Relaxed point defects in CaZnSi3O8 (P-1)

Each is one defect in a periodic cell, named by the atoms that it adds and removes. Nearby atoms may have rearranged, and its site needn't be the most stable one. Unless it was free, the lattice is the bulk crystal's, which may come from another functional.

One interstitial F atom (Ca12FO96Si36Zn12, charge +2, atomic moments summing to 0.9 μB), loosely relaxed in r2SCAN:
157
Lattice="10.7997 7.2896 0.0122 10.8407 -7.2682 0.0217 2.7165 6.2948 -12.8605" pbc="T T T"
O 8.165 6.875 -12.751
Ca 15.56 0.902 -12.693
O 15.371 6.878 -12.725
O 22.644 6.885 -12.694
Ca 11.871 8.104 -12.59
Ca 19.102 8.11 -12.608
O 13.605 1.246 -11.555
O 6.341 4.347 -11.558
Si 4.915 4.986 -11.601
O 9.823 8.636 -11.603
O 17.081 8.587 -11.594
O 13.493 4.435 -11.468
O 20.755 4.494 -11.467
Si 19.338 5.233 -11.46
Si 12.197 0.514 -11.391
O 8.705 2.831 -11.411
O 15.863 2.907 -11.381
Si 12.096 5.209 -11.402
Si 8.475 7.81 -11.435
Si 15.713 7.795 -11.406
O 12.23 10.159 -11.387
O 17.998 1.497 -11.241
O 10.969 1.558 -11.212
O 14.45 8.816 -11.244
O 18.148 4.203 -11.089
O 10.893 4.234 -10.909
O 14.497 11.484 -10.926
Si 10.133 2.839 -10.657
Si 17.323 2.888 -10.712
F 4.948 6.4 -10.739
Si 13.659 10.104 -10.66
O 12.071 6.618 -10.618
O 19.275 6.61 -10.627
Zn 6.933 2.764 -10.505
Zn 14.063 2.841 -10.487
Zn 10.407 10.152 -10.503
O 12.263 -0.541 -10.161
O 8.526 6.745 -10.223
O 15.764 6.727 -10.2
O 9.937 2.672 -9.062
O 17.326 2.867 -9.082
O 13.546 10.001 -9.058
O 15.513 0.879 -8.93
Zn 15.036 -0.977 -8.75
Zn 11.63 6.617 -8.768
Zn 18.852 6.555 -8.767
O 6.452 2.803 -8.672
O 13.517 2.881 -8.654
Si 11.981 -0.722 -8.582
O 20.815 2.81 -8.615
Si 8.384 6.586 -8.626
Si 15.618 6.584 -8.598
O 11.122 -2.053 -8.402
O 7.621 5.193 -8.361
O 14.752 5.254 -8.33
O 7.47 7.823 -8.067
O 11.291 0.63 -7.983
O 14.899 7.933 -8.022
Si 17.376 1.835 -7.874
Si 6.441 4.195 -7.875
O 17.052 6.528 -7.868
O 9.806 6.642 -7.879
Si 13.619 8.924 -7.854
O 13.388 -0.822 -7.781
Si 9.982 1.614 -7.848
Si 20.784 4.222 -7.836
Si 13.562 4.273 -7.839
O 5.012 4.937 -7.818
O 12.152 5.026 -7.759
O 19.373 4.96 -7.773
O 8.634 0.789 -7.677
O 12.258 8.117 -7.682
O 15.812 1.286 -7.582
Ca 6.576 1.295 -6.694
Ca 13.57 1.362 -6.7
Ca 10.287 8.634 -6.625
O 3.134 2.565 -6.549
O 10.299 2.555 -6.535
O 17.729 2.635 -6.52
O 6.796 3.717 -6.326
O 13.977 3.735 -6.316
O 21.242 3.773 -6.297
Ca 10.445 4.968 -6.177
Ca 17.797 5.009 -6.086
Ca 14.205 -2.331 -6.016
O 15.721 5.424 -5.168
O 8.414 5.513 -5.188
O 12.13 -1.801 -5.135
O 4.904 1.267 -5.065
Si 10.754 -2.592 -4.983
O 14.484 -0.173 -4.974
O 12.079 1.343 -5
O 19.44 1.339 -5.002
Si 3.506 2.031 -5.011
Si 10.665 2.09 -4.975
Si 18.026 2.072 -4.967
Si 14.349 4.636 -4.988
Si 7.077 4.667 -5.01
O 10.869 6.964 -4.979
O 16.594 -1.64 -4.868
O 7.269 -0.257 -4.931
O 9.479 -1.585 -4.833
O 13.102 5.659 -4.78
O 16.821 1.038 -4.63
O 13.085 8.351 -4.552
O 9.486 1.1 -4.485
Si 15.937 -0.257 -4.274
Si 12.309 6.974 -4.258
Si 8.71 -0.28 -4.215
O 3.503 3.431 -4.212
O 10.639 3.505 -4.208
O 17.942 3.453 -4.153
Zn 5.447 -0.324 -4.088
Zn 12.677 -0.258 -4.062
Zn 9.069 6.978 -4.067
O 10.798 -3.675 -3.784
O 14.415 3.542 -3.8
O 7.161 3.607 -3.8
O 15.858 -0.399 -2.668
O 8.608 -0.452 -2.616
O 12.151 6.869 -2.65
Zn 13.994 -3.8 -2.329
Zn 10.292 3.423 -2.337
Zn 17.557 3.419 -2.297
Si 10.711 -3.823 -2.181
O 5.099 -0.343 -2.215
O 12.284 -0.293 -2.206
O 19.545 -0.293 -2.178
Si 7.051 3.438 -2.199
Si 14.285 3.437 -2.194
O 9.894 -5.169 -1.858
O 6.261 2.066 -1.923
O 13.467 2.092 -1.869
O 13.505 4.768 -1.657
O 10.003 -2.485 -1.571
O 6.294 4.759 -1.613
O 12.164 -3.864 -1.479
Si 15.89 -1.468 -1.451
O 8.489 3.407 -1.472
O 15.723 3.432 -1.462
Si 12.226 5.754 -1.498
Si 8.699 -1.518 -1.411
Si 5.077 1.07 -1.444
Si 12.271 1.103 -1.401
Si 19.522 1.103 -1.372
O 3.67 1.832 -1.411
O 14.503 -2.239 -1.277
O 10.856 1.847 -1.347
O 18.099 1.83 -1.317
O 10.873 4.958 -1.256
O 7.357 -2.356 -1.232
Ca 5.346 -1.831 -0.284
Ca 12.43 -1.795 -0.264
Ca 8.809 5.453 -0.29
O 1.78 -0.627 -0.158
O 8.99 -0.587 -0.089
O 16.257 -0.542 -0.143
